Relaxed structures from a DFT study of interstitial C at the Σ5 (210)[001] symmetric tilt grain boundary in fluorite NiSi2

They can include metastable forms and reference structures, such as a clean host or a free molecule. Learned potentials proposed many of the starting structures, and made any amorphous part.

A periodic cell (CNi84Si168), relaxed in r2SCAN with the first 42 atoms held:
253
Lattice="10.7722 0 0 5.3861 12.0437 0 0 0 25.7388" pbc="T T T"
Si 12.147 4.046 0.102
Si 4.014 4.057 0.12
Ni 2.696 5.966 0.09
Si 9.455 10.068 0.102
Si 12.093 10.079 0.12
Ni 10.775 11.988 0.09
Si 9.263 4.115 0.163
Si 6.57 10.136 0.163
Si 6.797 3.93 0.279
Si 14.876 9.952 0.279
Ni 10.621 0.058 0.409
Ni 7.928 6.08 0.409
Si 1.195 1.73 1.262
Si 4.316 1.717 1.298
Si 9.155 1.817 1.287
Si 12.395 7.739 1.298
Si 6.462 7.84 1.287
Si 9.274 7.751 1.262
Ni 6.696 1.787 1.36
Ni 4.003 7.809 1.36
Ni 10.716 3.628 1.915
Ni 8.023 9.65 1.915
Ni 5.268 3.761 1.99
Ni 13.347 9.783 1.99
Si 3.988 5.501 23.761
Si 6.817 5.533 23.784
Si 9.336 5.643 23.813
Si 12.13 5.596 23.805
Si 12.068 11.523 23.761
Si 9.437 11.618 23.805
Si 14.896 11.555 23.784
Si 6.643 11.665 23.813
Ni 5.478 3.757 24.126
Ni 10.667 3.772 24.136
Ni 7.974 9.794 24.136
Ni 13.557 9.779 24.126
Si 9.615 1.795 24.716
Si 6.922 7.817 24.716
Si 6.573 1.77 24.83
Si 3.88 7.792 24.83
Si 2.765 2.062 25.245
Si 10.844 8.084 25.245
Si 12.135 5.444 2.293
Si 3.98 5.638 2.281
Si 9.443 11.464 2.308
Si 12.056 11.658 2.289
Si 6.717 5.472 2.418
Si 9.37 5.471 2.353
Si 6.675 11.493 2.352
Si 14.797 11.495 2.417
Ni 2.696 1.204 3.014
Ni 10.777 7.23 3.01
Ni 8.142 1.208 3.214
Ni 5.454 7.24 3.203
Si 6.711 2.985 3.59
Si 12.102 2.998 3.643
Si 9.416 9.03 3.642
Si 14.791 9.013 3.59
Si 4.004 3.022 3.682
Si 9.44 3.007 3.724
Si 6.752 9.037 3.726
Si 12.081 9.054 3.684
Ni 2.645 4.862 4.129
Ni 8.099 4.834 4.188
Ni 5.402 10.859 4.186
Ni 10.729 10.885 4.154
Si 1.376 0.577 4.831
Si 4.015 0.602 4.833
Si 4.018 6.606 4.839
Si 9.455 6.604 4.823
Si 12.098 6.627 4.821
Si 6.725 0.575 4.875
Si 9.443 0.562 4.896
Si 6.766 6.597 4.874
Ni 5.375 2.375 5.473
Ni 10.806 2.356 5.486
Ni 8.131 8.396 5.485
Ni 13.447 8.404 5.474
Si 4.013 4.202 5.957
Si 6.738 4.173 5.978
Si 9.442 4.186 5.994
Si 12.116 4.207 5.961
Si 6.751 10.219 5.993
Si 9.441 10.235 6.001
Si 12.095 10.23 5.994
Si 14.814 10.209 5.982
Ni 5.37 5.965 6.613
Ni 10.783 5.983 6.627
Ni 8.088 12.003 6.644
Ni 13.455 11.977 6.676
Si 6.729 7.748 7.221
Si 4.039 7.778 7.249
Si 9.445 7.768 7.244
Si 1.34 1.725 7.258
Si 4.055 1.749 7.271
Si 6.724 1.745 7.276
Si 9.439 1.718 7.26
Si 12.116 7.793 7.267
Ni 2.666 3.559 7.703
Ni 5.407 9.594 7.734
Ni 8.107 3.553 7.753
Ni 10.767 9.604 7.78
Si 3.988 5.343 8.363
Si 6.708 5.294 8.39
Si 9.457 5.339 8.413
Si 12.137 5.359 8.395
Si 6.758 11.372 8.439
Si 9.427 11.387 8.443
Si 14.8 11.341 8.467
Si 12.137 11.358 8.501
Ni 8.058 7.093 9
Ni 13.46 7.159 9.045
Ni 5.394 1.099 9.07
Ni 10.777 1.074 9.062
Si 1.362 2.923 9.54
Si 6.773 8.964 9.509
Si 3.982 2.913 9.581
Si 6.735 2.943 9.638
Si 9.452 2.916 9.559
Si 4.062 8.992 9.605
Si 9.408 8.952 9.563
Si 12.102 8.994 9.654
Ni 5.29 4.674 10.049
Ni 10.85 4.71 10.192
Ni 8.104 10.758 10.246
Ni 13.485 10.754 10.272
Si 6.689 6.351 10.768
Si 4.039 6.514 10.813
Si 9.373 6.464 10.791
Si 4.1 0.499 10.909
Si 6.72 0.464 10.943
Si 12.172 6.521 10.866
Si 9.472 0.424 10.953
Si 1.26 0.461 10.95
Ni 5.494 8.305 11.214
Ni 2.62 2.24 11.277
Ni 8.149 2.319 11.299
Ni 10.67 8.231 11.271
Si 9.254 4.308 11.835
Si 12.274 4.224 11.948
Si 6.563 10.223 11.865
Si 9.577 10.217 11.964
Si 5.05 4.664 12.282
Si 13.379 9.968 12.374
C 6.563 5.784 12.61
Ni 5.373 0.009 12.936
Ni 2.788 6.035 12.876
Si 9.582 1.917 13.044
Si 4.15 2.037 12.977
Si 6.627 2.067 12.988
Si 12.165 7.934 12.988
Si 4.021 8.019 12.957
Si 6.748 7.663 13.055
Si 1.281 2.08 13.154
Si 9.309 8.048 13.168
Ni 5.519 12.014 13.274
Ni 8.251 5.897 13.672
Si 14.965 10.306 14.136
Si 9.738 4.171 14.186
Ni 12.171 4.244 14.226
Si 3.752 4.289 14.223
Si 6.799 4.252 14.151
Si 6.975 10.18 14.165
Ni 9.43 10.179 14.218
Si 11.83 10.303 14.162
Ni 2.835 2.252 14.842
Ni 8.142 2.391 14.799
Ni 5.453 8.406 14.815
Ni 10.915 8.255 14.859
Si 4.109 0.352 15.117
Si 6.711 0.575 15.136
Si 9.481 0.54 15.22
Si 12.197 6.384 15.171
Si 4.023 6.613 15.216
Si 1.374 0.529 15.271
Si 6.793 6.598 15.434
Si 9.498 6.569 15.435
Ni 5.368 4.806 15.883
Ni 13.455 10.834 15.875
Ni 10.763 4.774 16.133
Ni 8.019 10.822 16.082
Si 1.403 2.998 16.483
Si 6.745 3.002 16.536
Si 4.043 9.04 16.527
Si 9.462 9.043 16.471
Si 4.078 2.97 16.582
Si 9.417 3.002 16.606
Si 6.731 9.023 16.632
Si 12.153 9.018 16.569
Ni 5.429 1.135 17.006
Ni 10.767 1.166 17.048
Ni 13.5 7.181 17.039
Ni 8.095 7.227 17.19
Si 4.051 5.405 17.718
Si 6.713 5.427 17.73
Si 12.144 11.433 17.699
Si 9.437 11.458 17.742
Si 14.783 11.454 17.697
Si 9.423 5.432 17.8
Si 12.155 5.431 17.786
Si 6.71 11.456 17.772
Ni 2.723 3.618 18.379
Ni 8.034 3.636 18.377
Ni 5.33 9.662 18.376
Ni 10.791 9.662 18.361
Si 1.342 1.824 18.866
Si 4.073 1.784 18.863
Si 6.712 1.79 18.867
Si 9.419 1.813 18.872
Si 4.021 7.821 18.882
Si 12.135 7.825 18.867
Si 6.71 7.858 18.933
Si 9.447 7.868 18.93
Ni 2.7 0.05 19.543
Ni 8.071 0.029 19.506
Ni 5.371 6.045 19.512
Ni 10.793 6.07 19.567
Si 6.713 4.259 20.149
Si 9.418 4.283 20.13
Si 6.724 10.306 20.126
Si 14.785 10.288 20.142
Si 4.031 4.245 20.176
Si 12.132 4.258 20.159
Si 9.43 10.289 20.151
Si 12.11 10.279 20.162
Ni 5.385 2.413 20.646
Ni 10.752 2.446 20.628
Ni 13.455 8.443 20.648
Ni 8.061 8.484 20.669
Si 6.738 0.64 21.309
Si 1.354 0.698 21.337
Si 9.404 0.66 21.299
Si 4.032 6.661 21.311
Si 6.714 6.682 21.305
Si 9.432 6.72 21.347
Si 4.01 0.674 21.37
Si 12.098 6.696 21.384
Ni 8.076 4.924 21.908
Ni 5.38 10.949 21.902
Ni 10.762 10.926 21.948
Ni 2.683 4.897 21.958
Si 6.747 3.054 22.431
Si 9.4 3.094 22.411
Si 6.699 9.124 22.425
Si 14.825 9.081 22.429
Si 4.047 3.045 22.512
Si 12.08 3.082 22.511
Si 9.394 9.114 22.524
Si 12.121 9.074 22.513
Ni 2.657 1.309 23.137
Ni 8.073 1.268 23.113
Ni 5.375 7.289 23.109
Ni 10.737 7.332 23.14

A slab (CNi84Si168), relaxed in r2SCAN with the first 42 atoms held:
253
Lattice="10.7722 0 0 5.3861 12.0437 0 0 0 38.74" pbc="T T F"
Si 4.012 5.509 17.195
Si 6.872 5.541 17.186
Si 9.374 5.605 17.165
Si 12.158 5.59 17.237
Si 12.091 11.531 17.195
Si 6.681 11.626 17.165
Si 9.465 11.612 17.237
Si 14.951 11.562 17.186
Ni 5.518 3.776 17.561
Ni 10.69 3.77 17.592
Ni 7.997 9.792 17.592
Ni 13.597 9.798 17.561
Si 9.658 1.778 18.172
Si 6.965 7.8 18.172
Si 6.601 1.78 18.279
Si 3.908 7.803 18.279
Si 2.777 2.06 18.673
Si 10.856 8.082 18.673
Si 12.164 4.05 19.293
Si 4.039 4.059 19.288
Ni 2.717 5.968 19.281
Si 9.471 10.072 19.293
Si 12.118 10.081 19.288
Ni 10.796 11.989 19.281
Si 9.286 4.133 19.361
Si 6.593 10.155 19.361
Si 6.804 3.947 19.474
Si 14.883 9.969 19.474
Ni 10.624 0.05 19.753
Ni 7.931 6.073 19.753
Si 1.223 1.742 20.458
Si 4.324 1.721 20.476
Ni 6.716 1.801 20.549
Si 9.167 1.834 20.487
Si 12.403 7.743 20.476
Ni 4.023 7.823 20.549
Si 9.302 7.764 20.458
Si 6.474 7.856 20.487
Ni 10.736 3.636 21.116
Ni 8.043 9.658 21.116
Ni 5.267 3.76 21.173
Ni 13.346 9.782 21.173
Si 9.423 1.743 6.482
Si 9.553 7.606 6.483
Si 7.222 7.998 6.726
Si 1.024 2.156 6.808
Ni 10.781 0.049 7.147
Ni 8.194 5.853 7.112
Si 9.738 4.068 7.493
Si 6.592 4.197 7.545
Ni 8.893 9.549 7.493
Si 6.761 10.286 7.535
Si 4.059 4.155 7.639
C 2.922 5.633 7.641
Si 12.315 10.153 7.564
Si 14.796 10.229 7.567
Ni 12.243 4.209 7.686
Ni 7.963 2.348 8.148
Ni 10.992 8.299 8.127
Ni 2.871 2.272 8.2
Ni 5.434 8.418 8.192
Si 6.661 0.429 8.523
Si 12.234 6.428 8.547
Si 4.139 0.453 8.637
Si 6.748 6.53 8.735
Si 4.078 6.608 8.74
Si 1.444 0.577 8.794
Si 9.36 0.59 8.782
Si 9.516 6.577 8.791
Ni 8.111 10.83 9.45
Ni 5.396 4.84 9.512
Ni 10.747 4.787 9.513
Ni 13.511 10.838 9.516
Si 9.472 9.002 9.743
Si 1.406 3.022 9.855
Si 6.732 3.025 9.907
Si 9.387 2.978 9.885
Si 4.056 9.011 9.916
Si 6.768 9.032 9.946
Si 12.159 9.032 9.919
Si 4.09 2.967 9.967
Ni 5.453 1.183 10.537
Ni 13.465 7.217 10.525
Ni 10.795 1.222 10.556
Ni 8.098 7.224 10.565
Si 6.747 11.442 11.143
Si 9.475 11.463 11.132
Si 4.03 5.446 11.177
Si 6.766 5.44 11.188
Si 9.44 5.436 11.183
Si 12.145 5.429 11.16
Si 12.132 11.447 11.172
Si 14.851 11.467 11.193
Ni 10.774 9.646 11.749
Ni 2.728 3.623 11.788
Ni 8.099 3.621 11.755
Ni 5.399 9.637 11.763
Si 1.359 1.847 12.322
Si 4.077 1.808 12.305
Si 6.762 1.808 12.31
Si 9.445 1.83 12.322
Si 4.045 7.836 12.307
Si 6.75 7.843 12.325
Si 12.131 7.841 12.298
Si 9.447 7.861 12.32
Ni 2.715 0.047 12.934
Ni 8.092 0.037 12.976
Ni 5.39 6.061 12.97
Ni 10.804 6.066 12.976
Si 6.736 4.254 13.522
Si 9.458 4.266 13.524
Si 6.767 10.286 13.518
Si 14.817 10.273 13.53
Si 4.055 4.246 13.587
Si 12.138 4.254 13.568
Si 9.437 10.279 13.551
Si 12.128 10.27 13.561
Ni 5.413 2.427 14.082
Ni 10.775 2.452 14.104
Ni 8.086 8.469 14.102
Ni 13.478 8.451 14.083
Si 1.379 0.691 14.741
Si 9.43 0.663 14.744
Si 6.735 6.688 14.743
Si 6.756 0.648 14.753
Si 4.039 0.673 14.767
Si 4.056 6.673 14.751
Si 9.458 6.714 14.753
Si 12.12 6.7 14.787
Ni 8.093 4.906 15.272
Ni 5.409 10.928 15.275
Ni 2.701 4.899 15.371
Ni 10.779 10.918 15.358
Si 4.079 3.057 15.942
Si 6.774 3.057 15.859
Si 9.42 3.099 15.859
Si 4.079 9.081 15.856
Si 6.729 9.119 15.859
Si 12.155 9.079 15.944
Si 12.106 3.087 15.956
Si 9.415 9.11 15.956
Ni 2.69 1.304 16.55
Ni 8.096 1.273 16.564
Ni 5.4 7.294 16.561
Ni 10.765 7.328 16.561
Si 12.156 5.45 21.507
Si 4.001 5.647 21.488
Si 9.463 11.471 21.508
Si 12.081 11.669 21.488
Si 9.383 5.471 21.586
Si 6.69 11.493 21.585
Si 6.711 5.464 21.665
Si 14.79 11.486 21.666
Ni 2.715 1.215 22.196
Ni 10.794 7.238 22.196
Ni 8.156 1.23 22.425
Ni 5.463 7.251 22.425
Si 1.355 3.011 22.843
Si 6.721 3.006 22.783
Si 9.434 9.034 22.843
Si 14.8 9.027 22.783
Si 4.015 3.034 22.876
Si 9.462 3.028 22.934
Si 6.769 9.05 22.933
Si 12.094 9.056 22.877
Ni 8.103 4.833 23.442
Ni 2.671 4.868 23.364
Ni 5.41 10.855 23.442
Ni 10.75 10.89 23.365
Si 1.387 0.597 24.016
Si 4.036 0.621 24.006
Si 9.466 6.619 24.016
Si 12.116 6.643 24.007
Si 6.735 0.592 24.079
Si 9.472 0.593 24.11
Si 4.042 6.614 24.079
Si 6.779 6.614 24.11
Ni 5.385 2.396 24.643
Ni 13.464 8.418 24.644
Ni 10.849 2.39 24.691
Ni 8.156 8.412 24.691
Si 4.046 4.214 25.195
Si 6.737 4.183 25.232
Si 9.459 4.193 25.242
Si 12.158 4.221 25.221
Si 6.766 10.215 25.241
Si 9.466 10.243 25.221
Si 12.126 10.236 25.196
Si 14.816 10.205 25.232
Ni 10.801 6.006 25.79
Ni 8.108 12.028 25.789
Ni 5.391 5.98 25.869
Ni 13.47 12.002 25.87
Si 4.07 1.771 26.446
Si 12.149 7.793 26.446
Si 1.393 1.759 26.468
Si 6.734 1.778 26.459
Si 9.441 1.758 26.452
Si 4.042 7.8 26.459
Si 6.748 7.78 26.452
Si 9.472 7.781 26.468
Ni 2.744 3.579 27.004
Ni 8.093 3.553 27.009
Ni 5.401 9.575 27.009
Ni 10.823 9.601 27.004
Si 9.421 5.384 27.587
Si 12.16 5.388 27.582
Si 6.728 11.405 27.587
Si 9.467 11.41 27.581
Si 6.746 5.342 27.678
Si 4.066 5.365 27.679
Si 12.145 11.387 27.679
Si 14.825 11.363 27.678
Ni 10.782 1.123 28.191
Ni 5.406 1.161 28.221
Ni 8.089 7.145 28.191
Ni 13.486 7.183 28.221
Si 1.334 2.939 28.802
Si 9.413 8.961 28.802
Si 4.048 2.946 28.89
Si 9.448 2.915 28.853
Si 6.755 8.937 28.853
Si 12.128 8.968 28.89
Si 6.768 2.969 28.96
Si 4.075 8.991 28.961
Ni 10.784 4.754 29.221
Ni 8.091 10.776 29.221
Ni 5.399 4.744 29.411
Ni 13.479 10.767 29.411
Si 3.981 0.493 29.996
Si 6.822 0.532 30.022
Si 12.06 6.515 29.996
Si 4.13 6.553 30.022
Si 9.495 0.493 30.105
Si 6.803 6.515 30.105
Si 1.236 0.385 30.212
Si 9.315 6.408 30.212
Ni 2.578 2.256 30.549
Ni 10.658 8.279 30.549
Ni 8.19 2.325 30.627
Ni 5.497 8.347 30.627
Si 9.592 4.103 31.179
Si 12.039 4.117 31.161
Si 6.9 10.124 31.179
Si 9.346 10.139 31.161
Si 4.044 4.043 31.254
Si 12.124 10.065 31.254
Ni 2.696 5.906 31.626
Ni 10.776 11.928 31.626
Si 6.525 1.874 32.075
Si 3.831 7.896 32.074
Si 4.152 1.778 32.236
Si 12.231 7.799 32.238

A slab (CNi84Si168), relaxed in r2SCAN with the first 42 atoms held:
253
Lattice="10.7722 0 0 5.3861 12.0437 0 0 0 38.74" pbc="T T F"
Si 4.012 5.509 17.195
Si 6.872 5.541 17.186
Si 9.374 5.605 17.165
Si 12.158 5.59 17.237
Si 12.091 11.531 17.195
Si 6.681 11.626 17.165
Si 9.465 11.612 17.237
Si 14.951 11.562 17.186
Ni 5.518 3.776 17.561
Ni 10.69 3.77 17.592
Ni 7.997 9.792 17.592
Ni 13.597 9.798 17.561
Si 9.658 1.778 18.172
Si 6.965 7.8 18.172
Si 6.601 1.78 18.279
Si 3.908 7.803 18.279
Si 2.777 2.06 18.673
Si 10.856 8.082 18.673
Si 12.164 4.05 19.293
Si 4.039 4.059 19.288
Ni 2.717 5.968 19.281
Si 9.471 10.072 19.293
Si 12.118 10.081 19.288
Ni 10.796 11.989 19.281
Si 9.286 4.133 19.361
Si 6.593 10.155 19.361
Si 6.804 3.947 19.474
Si 14.883 9.969 19.474
Ni 10.624 0.05 19.753
Ni 7.931 6.073 19.753
Si 1.223 1.742 20.458
Si 4.324 1.721 20.476
Ni 6.716 1.801 20.549
Si 9.167 1.834 20.487
Si 12.403 7.743 20.476
Ni 4.023 7.823 20.549
Si 9.302 7.764 20.458
Si 6.474 7.856 20.487
Ni 10.736 3.636 21.116
Ni 8.043 9.658 21.116
Ni 5.267 3.76 21.173
Ni 13.346 9.782 21.173
Si 6.764 7.778 6.491
Si 9.589 1.807 6.55
Si 1.26 1.935 6.614
C 10.784 3.309 6.742
Si 9.147 8.081 6.761
Ni 8.07 6.01 7.139
Ni 5.473 11.969 7.093
Si 6.604 4.195 7.534
Si 7.02 10.136 7.474
Si 14.706 10.225 7.53
Si 4.065 4.157 7.645
Si 9.416 4.208 7.584
Si 12.161 10.198 7.623
Ni 12.32 4.155 7.652
Ni 9.491 10.15 7.705
Ni 2.891 2.209 8.218
Ni 8.005 2.364 8.162
Ni 10.954 8.277 8.192
Ni 5.318 8.402 8.156
Si 4.153 0.35 8.581
Si 6.676 0.506 8.611
Si 12.219 6.398 8.556
Si 4.003 6.542 8.618
Si 1.419 0.535 8.817
Si 9.424 0.543 8.757
Si 6.681 6.6 8.78
Si 9.527 6.568 8.769
Ni 5.385 4.835 9.51
Ni 10.762 4.767 9.471
Ni 8.057 10.796 9.524
Ni 13.473 10.865 9.494
Si 1.425 3.007 9.848
Si 9.491 9.033 9.839
Si 6.724 2.999 9.923
Si 9.394 2.99 9.919
Si 6.712 8.999 9.892
Si 12.168 9.011 9.94
Si 14.805 9.035 9.907
Si 4.098 2.981 9.964
Ni 5.409 1.162 10.534
Ni 8.11 7.224 10.545
Ni 13.491 7.19 10.511
Ni 10.779 1.228 10.552
Si 12.153 5.423 11.138
Si 4.04 5.438 11.19
Si 6.76 5.443 11.179
Si 9.432 5.42 11.159
Si 9.454 11.447 11.166
Si 6.727 11.459 11.176
Si 12.126 11.456 11.178
Si 14.838 11.468 11.175
Ni 5.391 9.637 11.743
Ni 2.719 3.623 11.783
Ni 8.076 3.619 11.759
Ni 10.804 9.645 11.774
Si 1.358 1.842 12.322
Si 4.063 1.803 12.309
Si 6.744 1.802 12.305
Si 9.44 1.831 12.326
Si 4.051 7.827 12.295
Si 12.146 7.825 12.295
Si 6.755 7.851 12.317
Si 9.443 7.858 12.316
Ni 10.796 6.056 12.945
Ni 2.707 0.043 12.962
Ni 8.096 0.038 12.969
Ni 5.401 6.064 12.971
Si 6.733 4.254 13.533
Si 9.45 4.263 13.519
Si 6.756 10.279 13.52
Si 14.817 10.27 13.526
Si 4.058 4.251 13.579
Si 12.134 4.257 13.568
Si 9.444 10.28 13.562
Si 12.135 10.271 13.576
Ni 5.408 2.422 14.082
Ni 10.775 2.454 14.101
Ni 13.487 8.442 14.077
Ni 8.088 8.473 14.098
Si 9.429 0.665 14.745
Si 6.737 6.688 14.742
Si 9.458 6.711 14.743
Si 6.76 0.649 14.755
Si 1.374 0.693 14.753
Si 4.035 0.674 14.779
Si 4.062 6.67 14.755
Si 12.118 6.692 14.77
Ni 8.098 4.906 15.276
Ni 5.402 10.924 15.277
Ni 2.704 4.898 15.368
Ni 10.783 10.922 15.366
Si 4.078 3.054 15.945
Si 6.773 3.057 15.859
Si 9.421 3.099 15.86
Si 4.078 9.077 15.857
Si 6.731 9.12 15.858
Si 12.158 9.077 15.94
Si 12.106 3.089 15.955
Si 9.412 9.109 15.953
Ni 2.687 1.306 16.557
Ni 8.096 1.272 16.566
Ni 5.404 7.296 16.561
Ni 10.769 7.326 16.55
Si 12.157 5.448 21.506
Si 4.002 5.647 21.486
Si 9.464 11.471 21.506
Si 12.081 11.669 21.487
Si 9.383 5.471 21.585
Si 6.69 11.494 21.585
Si 6.712 5.463 21.665
Si 14.791 11.486 21.666
Ni 2.716 1.215 22.196
Ni 10.795 7.237 22.195
Ni 8.157 1.229 22.425
Ni 5.464 7.251 22.424
Si 1.356 3.011 22.842
Si 6.722 3.005 22.782
Si 9.435 9.033 22.842
Si 14.801 9.027 22.783
Si 4.016 3.033 22.876
Si 9.463 3.027 22.933
Si 6.77 9.049 22.933
Si 12.095 9.055 22.876
Ni 8.104 4.832 23.441
Ni 2.672 4.867 23.363
Ni 5.411 10.854 23.442
Ni 10.751 10.889 23.363
Si 1.388 0.596 24.016
Si 4.038 0.62 24.006
Si 9.468 6.618 24.015
Si 12.117 6.642 24.006
Si 6.736 0.591 24.078
Si 9.473 0.592 24.109
Si 4.043 6.613 24.077
Si 6.78 6.614 24.109
Ni 5.386 2.395 24.643
Ni 13.465 8.417 24.643
Ni 10.85 2.389 24.69
Ni 8.157 8.411 24.69
Si 4.048 4.213 25.194
Si 6.739 4.182 25.231
Si 9.46 4.192 25.241
Si 12.16 4.22 25.22
Si 6.767 10.213 25.241
Si 9.467 10.241 25.22
Si 12.127 10.235 25.195
Si 14.818 10.203 25.232
Ni 10.802 6.005 25.789
Ni 8.109 12.026 25.789
Ni 5.392 5.979 25.868
Ni 13.471 12.001 25.868
Si 4.071 1.769 26.445
Si 12.15 7.791 26.445
Si 1.394 1.757 26.467
Si 6.736 1.777 26.458
Si 9.443 1.757 26.451
Si 4.043 7.799 26.457
Si 6.75 7.778 26.451
Si 9.473 7.779 26.467
Ni 2.745 3.577 27.003
Ni 8.095 3.551 27.008
Ni 5.402 9.573 27.009
Ni 10.824 9.599 27.003
Si 9.423 5.382 27.586
Si 12.161 5.386 27.58
Si 6.73 11.403 27.587
Si 9.468 11.408 27.581
Si 6.747 5.34 27.677
Si 4.068 5.363 27.677
Si 12.147 11.385 27.678
Si 14.826 11.361 27.677
Ni 10.783 1.121 28.19
Ni 5.408 1.159 28.22
Ni 8.09 7.143 28.19
Ni 13.487 7.181 28.22
Si 1.336 2.937 28.801
Si 9.415 8.958 28.801
Si 4.05 2.944 28.888
Si 9.45 2.913 28.852
Si 6.757 8.935 28.852
Si 12.129 8.966 28.888
Si 6.769 2.967 28.96
Si 4.076 8.989 28.96
Ni 10.786 4.752 29.22
Ni 8.093 10.774 29.22
Ni 5.4 4.743 29.41
Ni 13.48 10.764 29.41
Si 3.984 0.49 29.995
Si 6.824 0.53 30.021
Si 12.063 6.512 29.995
Si 4.131 6.551 30.021
Si 9.497 0.491 30.104
Si 6.804 6.513 30.104
Si 1.237 0.383 30.211
Si 9.316 6.405 30.211
Ni 2.58 2.253 30.548
Ni 10.659 8.275 30.548
Ni 8.192 2.323 30.626
Ni 5.499 8.345 30.626
Si 9.595 4.1 31.178
Si 12.041 4.114 31.16
Si 6.902 10.122 31.179
Si 9.348 10.136 31.16
Si 4.047 4.04 31.253
Si 12.125 10.062 31.253
Ni 2.699 5.903 31.625
Ni 10.778 11.925 31.626
Si 6.526 1.874 32.073
Si 3.833 7.894 32.074
Si 4.153 1.774 32.236
Si 12.233 7.796 32.236
